Relaxed surfaces of Mg5Zn2O7 (R-3m)

Miller indices refer to the conventional cell with roughly a = 3.0 Å, c = 51.1 Å. A slab's termination, or an adsorbate's site, needn't be the most stable one. Unless it was free, the lattice is the bulk crystal's, which may come from another functional.

A (0 1 -1 14) slab (25 Mg, 35 O and 10 Zn atoms), relaxed in r2SCAN:
70
Lattice="2.9885 0 0 0 20.8887 0 0 0 22.8144" pbc="T T F"
O 0 2.97 7.135
O 0 11.926 7.134
Mg 1.494 1.481 7.204
Zn 1.494 4.476 7.199
O 0 5.979 7.17
Mg 1.494 7.462 7.208
O 0 8.948 7.164
Mg 1.494 10.439 7.201
Zn 1.494 13.433 7.201
O 0 14.934 7.174
Mg 1.494 16.417 7.216
O 0 17.898 7.177
Mg 1.494 19.39 7.22
O 0 20.881 7.171
O 1.494 1.454 9.275
Zn 0 2.981 9.282
O 1.494 4.499 9.323
Mg 0 5.96 9.289
O 1.494 7.45 9.292
Mg 0 8.94 9.29
O 1.494 10.408 9.271
Zn 0 11.935 9.281
O 1.494 13.455 9.325
Mg 0 14.916 9.293
O 1.494 16.404 9.3
Mg 0 17.894 9.299
O 1.494 19.383 9.301
Mg 0 20.875 9.294
Zn 1.494 1.479 11.408
O 0 3 11.43
Mg 1.494 4.469 11.411
O 0 5.955 11.407
Mg 1.494 7.441 11.404
O 0 8.91 11.384
Zn 1.494 10.431 11.406
O 0 11.953 11.427
Mg 1.494 13.422 11.409
O 0 14.913 11.411
Mg 1.494 16.399 11.407
O 0 17.885 11.404
Mg 1.494 19.377 11.405
O 0 20.846 11.388
O 1.494 1.502 13.544
Mg 0 2.97 13.525
O 1.494 4.46 13.522
Mg 0 5.95 13.526
O 1.494 7.411 13.491
Zn 0 8.929 13.532
O 1.494 10.456 13.54
Mg 0 11.924 13.521
O 1.494 13.416 13.513
Mg 0 14.905 13.515
O 1.494 16.394 13.514
Mg 0 17.883 13.522
O 1.494 19.344 13.489
Zn 0 20.864 13.533
Mg 1.494 1.471 15.613
Mg 1.494 4.448 15.606
O 0 5.931 15.645
Zn 1.494 7.434 15.616
Mg 1.494 10.429 15.61
O 0 11.918 15.643
Mg 1.494 13.409 15.594
O 0 14.901 15.637
Mg 1.494 16.382 15.598
O 0 17.865 15.64
Zn 1.494 19.366 15.614
O 0 2.962 15.65
O 0 8.94 15.68
O 0 20.873 15.68
